Relaxed structures from a DFT study of interstitial F at the prismatic ⟨a⟩ edge dislocation in Co (P63/mmc)

They can include metastable forms and reference structures, such as a clean host or a free molecule. Learned potentials proposed many of the starting structures, and made any amorphous part.

The host after the guest has left (Co648, net moment 1072.9 μB), relaxed in RPBE with the first 422 atoms held:
648
Lattice="34.2018 0 0 1.196 26.1624 0 0 0 8.156" pbc="T T T"
Co 17.907 1.325 0.001
Co 15.282 1.448 0.001
Co 33.582 1.363 0.001
Co 2.027 1.491 0.001
Co 4.681 1.609 0.001
Co 12.645 1.569 0.001
Co 7.336 1.68 0.001
Co 10.004 1.654 0.001
Co 19.279 3.416 0.001
Co 32.184 3.433 0.001
Co 0.604 3.548 0.001
Co 16.681 3.523 0.001
Co 14.055 3.643 0.001
Co 3.256 3.677 0.001
Co 5.948 3.788 0.001
Co 8.689 3.794 0.001
Co 11.393 3.764 0.001
Co 20.625 5.539 0.001
Co 23.17 5.476 0.001
Co 25.712 5.454 0
Co 28.258 5.478 0
Co 30.814 5.542 0
Co 18.069 5.632 0.001
Co 33.387 5.639 0
Co 15.489 5.74 0.001
Co 1.791 5.756 0
Co 4.462 5.893 0
Co 12.86 5.859 0.001
Co 7.307 5.96 0.001
Co 10.089 5.976 0.001
Co 24.451 7.643 0
Co 26.961 7.641 0
Co 21.945 7.691 0.001
Co 29.471 7.686 0
Co 19.448 7.778 0.001
Co 31.973 7.774 0
Co 16.964 7.889 0.001
Co 34.456 7.896 0.001
Co 14.511 8.026 0.001
Co 2.693 8.055 0.001
Co 12.108 8.194 0.001
Co 5.075 8.252 0.001
Co 7.418 8.374 0.002
Co 9.756 8.363 0.001
Co 25.699 9.824 0
Co 28.177 9.848 0
Co 20.755 9.941 0.001
Co 23.222 9.857 0
Co 30.647 9.928 0
Co 33.101 10.05 0.001
Co 18.301 10.056 0.001
Co 1.332 10.203 0.001
Co 15.864 10.191 0.001
Co 13.442 10.341 0.001
Co 3.75 10.373 0.001
Co 6.172 10.517 0.001
Co 11.025 10.488 0.001
Co 8.597 10.565 0.001
Co 22.016 12.106 0.001
Co 19.579 12.227 0.001
Co 31.811 12.207 0.001
Co 17.148 12.363 0.001
Co 34.24 12.359 0.001
Co 2.466 12.515 0.001
Co 14.72 12.501 0.001
Co 4.905 12.645 0.001
Co 12.286 12.629 0.001
Co 7.365 12.718 0.001
Co 9.833 12.71 0.001
Co 18.404 14.535 0.001
Co 1.202 14.665 0.001
Co 15.973 14.668 0.001
Co 3.648 14.791 0.001
Co 13.531 14.785 0.001
Co 6.114 14.875 0.001
Co 8.594 14.902 0.001
Co 11.071 14.87 0.001
Co 17.246 16.829 0.001
Co 2.369 16.935 0.001
Co 14.794 16.94 0.001
Co 4.845 17.024 0.001
Co 12.322 17.026 0.001
Co 7.337 17.072 0.001
Co 9.833 17.072 0.001
Co 16.109 19.079 0.001
Co 3.535 19.158 0.001
Co 6.054 19.223 0.001
Co 8.577 19.248 0.001
Co 11.097 19.229 0.001
Co 13.61 19.169 0.001
Co 4.732 21.344 0.001
Co 14.95 21.284 0.001
Co 7.291 21.399 0.001
Co 9.845 21.406 0.001
Co 12.396 21.365 0.001
Co 3.377 23.429 0.001
Co 16.319 23.366 0.001
Co 5.975 23.517 0.001
Co 11.141 23.542 0.001
Co 13.726 23.47 0.001
Co 8.561 23.56 0.001
Co 17.711 25.425 0.001
Co 1.986 25.481 0.001
Co 15.089 25.548 0.001
Co 4.62 25.599 0.001
Co 12.473 25.646 0.001
Co 7.243 25.683 0.001
Co 9.857 25.705 0.001
Co 16.566 0.744 2.04
Co 0.731 0.806 2.04
Co 3.376 0.924 2.04
Co 13.939 0.867 2.04
Co 6.025 1.021 2.04
Co 8.662 1.047 2.04
Co 11.309 0.97 2.04
Co 17.96 2.802 2.04
Co 33.513 2.845 2.04
Co 15.352 2.922 2.04
Co 1.942 2.969 2.04
Co 12.724 3.042 2.04
Co 4.597 3.087 2.04
Co 10.064 3.137 2.04
Co 7.308 3.195 2.04
Co 21.884 4.802 2.04
Co 29.547 4.817 2.04
Co 19.329 4.884 2.04
Co 32.116 4.905 2.04
Co 0.498 5.011 2.04
Co 16.766 4.986 2.04
Co 3.113 5.12 2.04
Co 14.178 5.092 2.04
Co 5.794 5.2 2.04
Co 8.76 5.176 2.04
Co 11.54 5.184 2.04
Co 23.183 6.936 2.039
Co 25.704 6.915 2.039
Co 28.227 6.94 2.039
Co 20.671 6.998 2.04
Co 30.746 7.003 2.039
Co 18.172 7.089 2.04
Co 33.251 7.098 2.04
Co 1.523 7.213 2.04
Co 15.695 7.195 2.04
Co 3.937 7.349 2.04
Co 13.263 7.314 2.04
Co 10.896 7.438 2.04
Co 6.281 7.463 2.041
Co 8.582 7.479 2.041
Co 21.96 9.141 2.04
Co 24.448 9.093 2.039
Co 26.944 9.091 2.039
Co 29.437 9.137 2.039
Co 19.489 9.227 2.04
Co 31.914 9.225 2.04
Co 17.037 9.339 2.04
Co 34.367 9.346 2.04
Co 2.593 9.495 2.04
Co 14.605 9.47 2.04
Co 12.192 9.616 2.04
Co 5.001 9.655 2.04
Co 9.791 9.741 2.04
Co 7.399 9.761 2.041
Co 23.212 11.297 2.04
Co 20.752 11.383 2.04
Co 30.635 11.369 2.039
Co 18.31 11.501 2.04
Co 33.081 11.494 2.04
Co 1.31 11.644 2.04
Co 15.879 11.634 2.04
Co 3.734 11.798 2.04
Co 13.454 11.774 2.04
Co 6.161 11.919 2.04
Co 11.028 11.897 2.04
Co 8.596 11.958 2.04
Co 19.564 13.668 2.04
Co 17.136 13.806 2.04
Co 34.246 13.8 2.04
Co 14.705 13.942 2.04
Co 2.472 13.952 2.04
Co 4.911 14.076 2.04
Co 7.362 14.142 2.04
Co 9.819 14.136 2.04
Co 12.267 14.062 2.04
Co 15.982 16.112 2.04
Co 3.635 16.233 2.04
Co 13.528 16.227 2.04
Co 6.105 16.314 2.04
Co 8.584 16.34 2.04
Co 11.061 16.309 2.04
Co 14.834 18.39 2.04
Co 4.811 18.475 2.04
Co 7.321 18.523 2.04
Co 9.83 18.522 2.04
Co 12.336 18.475 2.04
Co 16.21 20.536 2.04
Co 3.465 20.619 2.04
Co 13.654 20.628 2.04
Co 6.022 20.685 2.04
Co 8.568 20.71 2.04
Co 11.11 20.689 2.04
Co 4.695 22.818 2.04
Co 12.416 22.836 2.04
Co 14.999 22.752 2.04
Co 7.276 22.873 2.04
Co 9.846 22.879 2.04
Co 16.37 24.843 2.04
Co 3.33 24.912 2.04
Co 5.953 25.005 2.04
Co 8.555 25.049 2.04
Co 11.148 25.03 2.04
Co 13.756 24.95 2.04
Co 17.907 1.325 4.079
Co 15.282 1.448 4.079
Co 33.582 1.363 4.079
Co 2.027 1.491 4.079
Co 4.681 1.609 4.079
Co 12.645 1.569 4.079
Co 7.336 1.68 4.079
Co 10.004 1.654 4.079
Co 19.279 3.416 4.079
Co 32.184 3.433 4.079
Co 0.604 3.548 4.078
Co 16.681 3.523 4.079
Co 14.055 3.643 4.079
Co 3.256 3.677 4.079
Co 5.948 3.788 4.079
Co 8.689 3.794 4.079
Co 11.393 3.764 4.079
Co 20.625 5.539 4.079
Co 23.17 5.476 4.079
Co 25.712 5.454 4.078
Co 28.258 5.478 4.078
Co 30.814 5.542 4.078
Co 18.069 5.632 4.079
Co 33.387 5.639 4.078
Co 15.489 5.74 4.079
Co 1.791 5.756 4.078
Co 4.462 5.893 4.078
Co 12.86 5.859 4.079
Co 7.307 5.96 4.079
Co 10.089 5.976 4.079
Co 24.451 7.643 4.078
Co 26.961 7.641 4.078
Co 21.945 7.691 4.079
Co 29.471 7.686 4.078
Co 19.448 7.778 4.079
Co 31.973 7.774 4.078
Co 16.964 7.889 4.079
Co 34.456 7.897 4.079
Co 14.511 8.026 4.079
Co 2.693 8.055 4.079
Co 12.108 8.194 4.079
Co 5.075 8.252 4.079
Co 7.418 8.374 4.08
Co 9.756 8.363 4.079
Co 25.699 9.824 4.078
Co 28.177 9.848 4.078
Co 20.755 9.941 4.079
Co 23.222 9.857 4.078
Co 30.647 9.928 4.078
Co 33.101 10.05 4.079
Co 18.301 10.056 4.079
Co 1.332 10.203 4.079
Co 15.864 10.191 4.079
Co 13.442 10.341 4.079
Co 3.75 10.373 4.079
Co 6.172 10.517 4.079
Co 11.025 10.488 4.079
Co 8.597 10.565 4.079
Co 22.016 12.106 4.079
Co 19.579 12.227 4.079
Co 31.811 12.207 4.079
Co 17.148 12.363 4.079
Co 34.24 12.359 4.079
Co 2.466 12.515 4.079
Co 14.72 12.501 4.079
Co 4.905 12.645 4.079
Co 12.286 12.629 4.079
Co 7.365 12.718 4.079
Co 9.833 12.71 4.079
Co 18.404 14.535 4.079
Co 1.202 14.665 4.079
Co 15.973 14.668 4.079
Co 3.648 14.791 4.079
Co 13.531 14.785 4.079
Co 6.114 14.875 4.079
Co 8.594 14.902 4.079
Co 11.071 14.87 4.079
Co 17.246 16.829 4.079
Co 2.369 16.935 4.079
Co 14.794 16.94 4.079
Co 4.845 17.024 4.079
Co 12.322 17.026 4.079
Co 7.337 17.072 4.079
Co 9.833 17.072 4.079
Co 16.109 19.079 4.079
Co 3.535 19.158 4.079
Co 6.054 19.223 4.079
Co 8.577 19.248 4.079
Co 11.097 19.229 4.079
Co 13.61 19.169 4.079
Co 4.732 21.344 4.079
Co 14.95 21.284 4.079
Co 7.291 21.399 4.079
Co 9.845 21.406 4.079
Co 12.396 21.365 4.079
Co 3.377 23.429 4.079
Co 16.319 23.366 4.079
Co 5.975 23.517 4.079
Co 11.141 23.542 4.079
Co 13.726 23.47 4.079
Co 8.561 23.56 4.079
Co 17.711 25.425 4.079
Co 1.986 25.481 4.079
Co 15.089 25.548 4.079
Co 4.62 25.599 4.079
Co 12.473 25.646 4.079
Co 7.243 25.683 4.079
Co 9.857 25.705 4.079
Co 16.566 0.744 6.118
Co 0.731 0.806 6.118
Co 3.376 0.924 6.118
Co 13.939 0.867 6.118
Co 6.025 1.021 6.118
Co 8.662 1.047 6.118
Co 11.309 0.97 6.118
Co 17.96 2.802 6.118
Co 33.513 2.845 6.118
Co 15.352 2.922 6.118
Co 1.942 2.969 6.118
Co 12.724 3.042 6.118
Co 4.597 3.087 6.118
Co 10.064 3.137 6.118
Co 7.308 3.195 6.118
Co 21.884 4.802 6.118
Co 29.547 4.817 6.118
Co 19.329 4.884 6.118
Co 32.116 4.905 6.118
Co 0.498 5.011 6.118
Co 16.766 4.986 6.118
Co 3.113 5.12 6.118
Co 14.178 5.092 6.118
Co 5.794 5.2 6.118
Co 8.76 5.176 6.118
Co 11.54 5.184 6.118
Co 23.183 6.936 6.117
Co 25.704 6.915 6.117
Co 28.227 6.94 6.117
Co 20.671 6.998 6.118
Co 30.746 7.003 6.117
Co 18.172 7.089 6.118
Co 33.251 7.098 6.118
Co 1.523 7.213 6.118
Co 15.695 7.195 6.118
Co 3.937 7.349 6.118
Co 13.263 7.314 6.118
Co 10.896 7.438 6.118
Co 6.281 7.463 6.119
Co 8.582 7.479 6.119
Co 21.96 9.141 6.118
Co 24.448 9.093 6.117
Co 26.944 9.091 6.117
Co 29.437 9.137 6.117
Co 19.489 9.227 6.118
Co 31.914 9.225 6.118
Co 17.037 9.339 6.118
Co 34.367 9.346 6.118
Co 2.593 9.495 6.118
Co 14.605 9.47 6.118
Co 12.192 9.616 6.118
Co 5.001 9.655 6.118
Co 9.791 9.741 6.118
Co 7.399 9.761 6.119
Co 23.212 11.297 6.118
Co 20.752 11.383 6.118
Co 30.635 11.369 6.117
Co 18.31 11.501 6.118
Co 33.081 11.494 6.118
Co 1.31 11.644 6.118
Co 15.879 11.634 6.118
Co 3.734 11.798 6.118
Co 13.454 11.774 6.118
Co 6.161 11.919 6.118
Co 11.028 11.897 6.118
Co 8.596 11.958 6.118
Co 19.564 13.668 6.118
Co 17.136 13.806 6.118
Co 34.246 13.8 6.118
Co 14.705 13.942 6.118
Co 2.472 13.952 6.118
Co 4.911 14.076 6.118
Co 7.362 14.142 6.118
Co 9.819 14.136 6.118
Co 12.267 14.062 6.118
Co 15.982 16.112 6.118
Co 3.635 16.233 6.118
Co 13.528 16.227 6.118
Co 6.105 16.314 6.118
Co 8.584 16.34 6.118
Co 11.061 16.309 6.118
Co 14.834 18.39 6.118
Co 4.811 18.475 6.118
Co 7.321 18.523 6.118
Co 9.83 18.522 6.118
Co 12.336 18.475 6.118
Co 16.21 20.536 6.118
Co 3.465 20.619 6.118
Co 13.654 20.628 6.118
Co 6.022 20.685 6.118
Co 8.568 20.71 6.118
Co 11.11 20.689 6.118
Co 4.695 22.818 6.118
Co 12.416 22.836 6.118
Co 14.999 22.752 6.118
Co 7.276 22.873 6.118
Co 9.846 22.879 6.118
Co 16.37 24.843 6.118
Co 3.33 24.912 6.118
Co 5.953 25.005 6.118
Co 8.555 25.049 6.118
Co 11.148 25.03 6.118
Co 13.756 24.95 6.118
Co 23.13 1.136 0.001
Co 25.723 1.114 0.001
Co 20.522 1.218 0.001
Co 28.325 1.156 0.001
Co 30.947 1.248 0.001
Co 21.863 3.33 0.001
Co 24.433 3.286 0.001
Co 27.002 3.29 0.001
Co 29.583 3.343 0.001
Co 24.464 12.03 0.001
Co 26.92 12.021 0
Co 29.372 12.085 0
Co 25.688 14.207 0.001
Co 28.122 14.243 0
Co 23.255 14.271 0
Co 20.83 14.396 0.001
Co 30.55 14.362 0
Co 32.974 14.516 0.001
Co 24.494 16.426 0
Co 26.885 16.402 0
Co 29.283 16.505 -0.001
Co 22.092 16.554 0
Co 19.679 16.699 0.001
Co 31.691 16.665 0
Co 34.118 16.814 0.001
Co 23.389 18.728 0.001
Co 30.347 18.811 0
Co 21.02 18.855 0.001
Co 32.76 18.947 0
Co 18.587 18.973 0.001
Co 1.031 19.063 0.001
Co 22.734 20.983 0
Co 28.478 20.964 -0.001
Co 31.165 21.041 0
Co 20.099 21.076 0.001
Co 33.781 21.149 0.001
Co 17.513 21.182 0.001
Co 2.163 21.257 0.001
Co 24.212 23.029 0
Co 26.966 22.969 -0.001
Co 21.552 23.127 0.001
Co 29.679 23.073 0
Co 18.925 23.247 0.001
Co 32.335 23.192 0.001
Co 34.966 23.316 0.001
Co 25.616 25.118 0
Co 28.251 25.141 0
Co 22.968 25.197 0.001
Co 30.9 25.237 0.001
Co 20.338 25.302 0.001
Co 33.546 25.355 0.001
Co 21.805 0.52 2.04
Co 24.421 0.459 2.04
Co 27.034 0.478 2.04
Co 19.189 0.621 2.04
Co 29.657 0.561 2.04
Co 32.291 0.679 2.04
Co 23.138 2.623 2.04
Co 25.718 2.604 2.04
Co 28.303 2.644 2.04
Co 20.552 2.698 2.04
Co 30.901 2.732 2.04
Co 24.435 4.758 2.04
Co 26.988 4.764 2.039
Co 25.688 11.263 2.039
Co 28.169 11.287 2.039
Co 26.917 13.445 2.04
Co 21.997 13.54 2.04
Co 24.45 13.456 2.04
Co 29.377 13.516 2.039
Co 31.818 13.645 2.039
Co 25.686 15.6 2.04
Co 28.112 15.645 2.039
Co 23.259 15.681 2.039
Co 20.842 15.83 2.04
Co 30.533 15.786 2.039
Co 18.419 15.979 2.04
Co 32.951 15.956 2.04
Co 1.182 16.109 2.04
Co 24.53 17.806 2.038
Co 26.867 17.79 2.038
Co 29.21 17.907 2.038
Co 22.177 17.978 2.04
Co 19.772 18.144 2.039
Co 31.59 18.104 2.04
Co 17.318 18.279 2.04
Co 34.028 18.263 2.04
Co 2.308 18.387 2.04
Co 24.178 20.19 2.034
Co 26.969 20.206 2.038
Co 21.415 20.31 2.04
Co 29.813 20.267 2.038
Co 18.788 20.429 2.04
Co 32.487 20.404 2.039
Co 35.093 20.522 2.04
Co 22.881 22.405 2.04
Co 25.585 22.368 2.039
Co 28.327 22.374 2.038
Co 20.221 22.526 2.04
Co 31.021 22.483 2.04
Co 17.597 22.646 2.04
Co 33.674 22.613 2.04
Co 2.094 22.728 2.04
Co 24.272 24.512 2.039
Co 26.939 24.482 2.04
Co 21.631 24.6 2.04
Co 29.596 24.552 2.039
Co 18.995 24.722 2.04
Co 32.25 24.67 2.04
Co 34.897 24.798 2.04
Co 23.13 1.136 4.079
Co 25.723 1.113 4.079
Co 20.522 1.218 4.079
Co 28.325 1.155 4.079
Co 30.947 1.248 4.079
Co 21.863 3.33 4.079
Co 24.433 3.285 4.079
Co 27.002 3.29 4.079
Co 29.583 3.343 4.079
Co 24.464 12.029 4.079
Co 26.92 12.021 4.078
Co 29.372 12.085 4.078
Co 25.688 14.207 4.079
Co 28.122 14.243 4.078
Co 23.255 14.271 4.078
Co 20.83 14.396 4.079
Co 30.55 14.362 4.078
Co 32.974 14.516 4.079
Co 24.494 16.427 4.078
Co 26.886 16.402 4.078
Co 29.284 16.505 4.078
Co 22.092 16.555 4.078
Co 19.679 16.699 4.079
Co 31.691 16.665 4.078
Co 34.118 16.814 4.079
Co 23.392 18.731 4.079
Co 25.707 18.684 4.076
Co 28.006 18.696 4.075
Co 30.347 18.812 4.078
Co 21.021 18.855 4.078
Co 32.76 18.947 4.078
Co 18.587 18.973 4.079
Co 1.031 19.063 4.079
Co 22.734 20.983 4.078
Co 25.492 20.984 4.077
Co 28.486 20.961 4.077
Co 31.166 21.041 4.078
Co 20.099 21.076 4.079
Co 33.781 21.149 4.079
Co 17.513 21.182 4.079
Co 2.163 21.257 4.079
Co 24.209 23.032 4.079
Co 26.965 22.959 4.077
Co 21.552 23.127 4.079
Co 29.68 23.073 4.079
Co 18.925 23.247 4.079
Co 32.336 23.192 4.079
Co 34.966 23.316 4.079
Co 25.616 25.116 4.078
Co 28.25 25.138 4.078
Co 22.967 25.198 4.079
Co 30.9 25.236 4.079
Co 20.337 25.302 4.079
Co 33.546 25.355 4.079
Co 21.805 0.52 6.118
Co 24.421 0.459 6.117
Co 27.034 0.478 6.117
Co 19.189 0.621 6.118
Co 29.657 0.561 6.118
Co 32.291 0.679 6.118
Co 23.138 2.623 6.118
Co 25.718 2.604 6.117
Co 28.303 2.644 6.118
Co 20.552 2.698 6.118
Co 30.901 2.732 6.118
Co 24.435 4.758 6.117
Co 26.988 4.764 6.117
Co 25.688 11.263 6.117
Co 28.169 11.287 6.117
Co 26.917 13.445 6.118
Co 21.997 13.54 6.117
Co 24.45 13.456 6.117
Co 29.377 13.516 6.117
Co 31.818 13.645 6.117
Co 25.686 15.6 6.118
Co 28.112 15.645 6.117
Co 23.258 15.681 6.117
Co 20.842 15.83 6.117
Co 30.533 15.786 6.117
Co 18.419 15.979 6.118
Co 32.951 15.956 6.117
Co 1.182 16.109 6.118
Co 24.53 17.806 6.115
Co 26.867 17.79 6.117
Co 29.21 17.908 6.116
Co 22.176 17.977 6.117
Co 19.772 18.144 6.117
Co 31.59 18.104 6.117
Co 17.318 18.279 6.118
Co 34.028 18.263 6.118
Co 2.308 18.387 6.118
Co 24.178 20.19 6.12
Co 26.969 20.205 6.109
Co 21.415 20.31 6.117
Co 29.813 20.267 6.119
Co 18.788 20.429 6.118
Co 32.487 20.404 6.118
Co 35.093 20.522 6.118
Co 22.881 22.404 6.118
Co 25.585 22.369 6.116
Co 28.327 22.375 6.118
Co 20.221 22.526 6.118
Co 31.021 22.483 6.117
Co 17.597 22.646 6.118
Co 33.674 22.613 6.118
Co 2.094 22.728 6.118
Co 24.272 24.512 6.118
Co 26.939 24.482 6.115
Co 21.631 24.6 6.118
Co 29.596 24.552 6.117
Co 18.995 24.722 6.118
Co 32.25 24.67 6.118
Co 34.897 24.798 6.118
Co 25.704 18.687 8.153
Co 28.005 18.699 8.154
Co 25.51 20.988 8.154

The defect in the perfect supercell (Co256F, net moment 424.4 μB), relaxed in RPBE with the first 38 atoms held:
257
Lattice="20.1267 0 0 10.0633 17.4302 0 0 0 8.156" pbc="T T T"
Co 10.063 1.453 0
Co 10.063 5.81 0
Co 8.805 7.989 0
Co 11.321 7.989 0
Co 7.548 10.168 0
Co 10.063 10.168 0
Co 12.579 10.168 0
Co 16.353 12.346 0
Co 23.9 12.346 0
Co 20.127 14.525 0
Co 10.063 2.905 2.039
Co 10.063 7.263 2.039
Co 8.805 9.441 2.039
Co 11.321 9.441 2.039
Co 15.095 11.62 2.039
Co 25.158 11.62 2.039
Co 18.869 13.799 2.039
Co 21.385 13.799 2.039
Co 20.127 15.978 2.039
Co 10.063 1.453 4.078
Co 10.063 5.81 4.078
Co 8.805 7.989 4.078
Co 11.321 7.989 4.078
Co 7.548 10.168 4.078
Co 10.063 10.168 4.078
Co 12.579 10.168 4.078
Co 16.353 12.346 4.078
Co 23.9 12.346 4.078
Co 20.127 14.525 4.078
Co 10.063 2.905 6.117
Co 10.063 7.263 6.117
Co 8.805 9.441 6.117
Co 11.321 9.441 6.117
Co 15.095 11.62 6.117
Co 25.158 11.62 6.117
Co 18.869 13.799 6.117
Co 21.385 13.799 6.117
Co 20.127 15.978 6.117
Co 2.533 1.445 0.001
Co 5.045 1.448 0
Co 15.086 1.449 0
Co 17.598 1.445 0.002
Co 20.128 1.423 0.001
Co 7.556 1.452 0
Co 12.574 1.452 0
Co 3.798 3.638 0
Co 6.307 3.635 0
Co 8.812 3.634 0
Co 11.318 3.635 0
Co 13.823 3.636 0
Co 16.332 3.639 0.001
Co 18.844 3.647 0
Co 21.412 3.647 0
Co 5.038 5.814 0
Co 7.552 5.813 0
Co 12.577 5.814 0
Co 15.091 5.814 0
Co 17.596 5.828 0.001
Co 20.128 5.828 0.001
Co 22.661 5.827 0
Co 6.294 7.991 0
Co 13.834 7.992 0
Co 16.343 8.002 0
Co 18.869 8.002 0
Co 21.387 8.002 0
Co 23.912 8.002 0
Co 15.091 10.171 0
Co 17.61 10.175 0
Co 20.128 10.178 0
Co 22.646 10.175 0
Co 25.164 10.172 0
Co 8.807 12.343 0
Co 11.322 12.343 0
Co 13.839 12.342 0
Co 26.417 12.342 0
Co 18.87 12.35 0
Co 21.386 12.351 0
Co 10.065 14.52 0
Co 12.586 14.511 0
Co 15.101 14.52 0
Co 17.615 14.524 0
Co 22.642 14.525 0
Co 25.155 14.521 0
Co 27.671 14.511 0
Co 11.329 16.682 0.001
Co 13.849 16.697 0
Co 16.362 16.7 0
Co 18.873 16.703 0
Co 21.384 16.704 0
Co 23.895 16.701 0
Co 26.408 16.698 0
Co 28.928 16.682 0.001
Co 20.127 2.905 1.906
Co 1.295 0.705 2.025
Co 3.8 0.709 2.04
Co 6.306 0.714 2.038
Co 8.81 0.721 2.038
Co 11.313 0.722 2.038
Co 13.817 0.715 2.038
Co 16.324 0.71 2.041
Co 18.828 0.705 2.026
Co 2.553 2.879 2.023
Co 5.061 2.891 2.028
Co 7.561 2.899 2.036
Co 12.562 2.899 2.036
Co 15.062 2.892 2.029
Co 17.572 2.88 2.026
Co 3.773 5.083 2.044
Co 6.293 5.082 2.039
Co 8.805 5.083 2.038
Co 11.317 5.084 2.038
Co 13.829 5.082 2.039
Co 16.349 5.084 2.043
Co 18.868 5.127 2.025
Co 21.38 5.128 2.023
Co 5.032 7.266 2.039
Co 7.547 7.262 2.038
Co 12.576 7.263 2.038
Co 15.091 7.267 2.039
Co 17.604 7.295 2.028
Co 20.124 7.293 2.04
Co 22.645 7.295 2.028
Co 6.289 9.442 2.038
Co 13.835 9.443 2.037
Co 16.348 9.456 2.035
Co 18.867 9.462 2.038
Co 21.383 9.462 2.038
Co 23.902 9.456 2.036
Co 7.545 11.617 2.038
Co 10.062 11.618 2.038
Co 12.579 11.618 2.037
Co 17.61 11.627 2.038
Co 20.125 11.632 2.038
Co 22.64 11.627 2.038
Co 8.8 13.793 2.039
Co 11.323 13.793 2.039
Co 13.848 13.787 2.036
Co 16.359 13.795 2.038
Co 23.892 13.794 2.038
Co 26.403 13.787 2.036
Co 10.062 15.975 2.043
Co 12.604 15.956 2.029
Co 15.112 15.966 2.038
Co 17.62 15.97 2.038
Co 22.631 15.971 2.038
Co 25.139 15.966 2.038
Co 27.646 15.956 2.029
Co 20.125 0.963 4.084
Co 2.56 1.43 4.078
Co 5.066 1.436 4.078
Co 7.565 1.448 4.078
Co 12.564 1.448 4.078
Co 15.064 1.437 4.079
Co 17.57 1.429 4.078
F 20.13 2.907 4.073
Co 3.937 3.628 4.078
Co 6.355 3.634 4.078
Co 8.822 3.634 4.078
Co 11.308 3.634 4.078
Co 13.775 3.635 4.079
Co 16.192 3.628 4.078
Co 18.444 3.875 4.084
Co 21.812 3.878 4.076
Co 5.075 5.835 4.079
Co 7.566 5.818 4.078
Co 12.563 5.819 4.078
Co 15.054 5.835 4.078
Co 20.129 5.859 4.078
Co 17.536 5.951 4.077
Co 22.721 5.953 4.078
Co 6.306 8.001 4.078
Co 13.823 8.001 4.078
Co 16.321 8.043 4.078
Co 18.869 8.026 4.079
Co 21.387 8.027 4.078
Co 23.935 8.044 4.078
Co 15.087 10.179 4.078
Co 17.609 10.185 4.078
Co 20.128 10.19 4.078
Co 22.647 10.185 4.078
Co 25.169 10.181 4.078
Co 8.805 12.328 4.078
Co 11.325 12.328 4.078
Co 13.843 12.333 4.078
Co 26.412 12.334 4.078
Co 18.87 12.353 4.078
Co 21.386 12.354 4.078
Co 10.064 14.477 4.079
Co 12.611 14.47 4.078
Co 15.109 14.515 4.078
Co 17.617 14.523 4.078
Co 22.639 14.524 4.078
Co 25.147 14.514 4.078
Co 27.646 14.47 4.079
Co 11.406 16.568 4.077
Co 28.849 16.567 4.078
Co 13.869 16.685 4.079
Co 16.373 16.694 4.078
Co 18.876 16.701 4.078
Co 21.381 16.702 4.078
Co 23.884 16.695 4.078
Co 26.387 16.685 4.079
Co 1.297 0.705 6.135
Co 3.8 0.709 6.117
Co 6.306 0.715 6.119
Co 8.81 0.721 6.118
Co 11.313 0.722 6.118
Co 13.816 0.715 6.119
Co 16.323 0.709 6.118
Co 18.825 0.704 6.135
Co 2.553 2.88 6.134
Co 5.061 2.891 6.128
Co 7.561 2.899 6.121
Co 12.562 2.899 6.121
Co 15.062 2.892 6.129
Co 17.57 2.878 6.135
Co 3.773 5.083 6.114
Co 6.293 5.082 6.118
Co 8.805 5.083 6.119
Co 11.317 5.084 6.119
Co 13.829 5.083 6.117
Co 16.35 5.083 6.113
Co 18.87 5.128 6.135
Co 21.381 5.128 6.134
Co 5.032 7.266 6.118
Co 7.547 7.262 6.118
Co 12.576 7.263 6.118
Co 15.091 7.266 6.117
Co 17.604 7.294 6.128
Co 20.125 7.293 6.117
Co 22.645 7.295 6.128
Co 6.289 9.442 6.119
Co 13.835 9.443 6.119
Co 16.348 9.456 6.121
Co 18.867 9.462 6.119
Co 21.383 9.462 6.119
Co 23.902 9.457 6.121
Co 7.545 11.617 6.119
Co 10.062 11.618 6.118
Co 12.579 11.618 6.119
Co 17.61 11.627 6.118
Co 20.125 11.632 6.118
Co 22.64 11.627 6.118
Co 8.801 13.793 6.118
Co 11.323 13.794 6.117
Co 13.848 13.788 6.121
Co 16.359 13.795 6.118
Co 23.892 13.794 6.118
Co 26.403 13.787 6.121
Co 10.062 15.976 6.113
Co 12.604 15.956 6.128
Co 15.112 15.966 6.119
Co 17.62 15.97 6.118
Co 22.631 15.971 6.118
Co 25.138 15.966 6.119
Co 27.646 15.955 6.129
Co 20.124 2.904 6.247
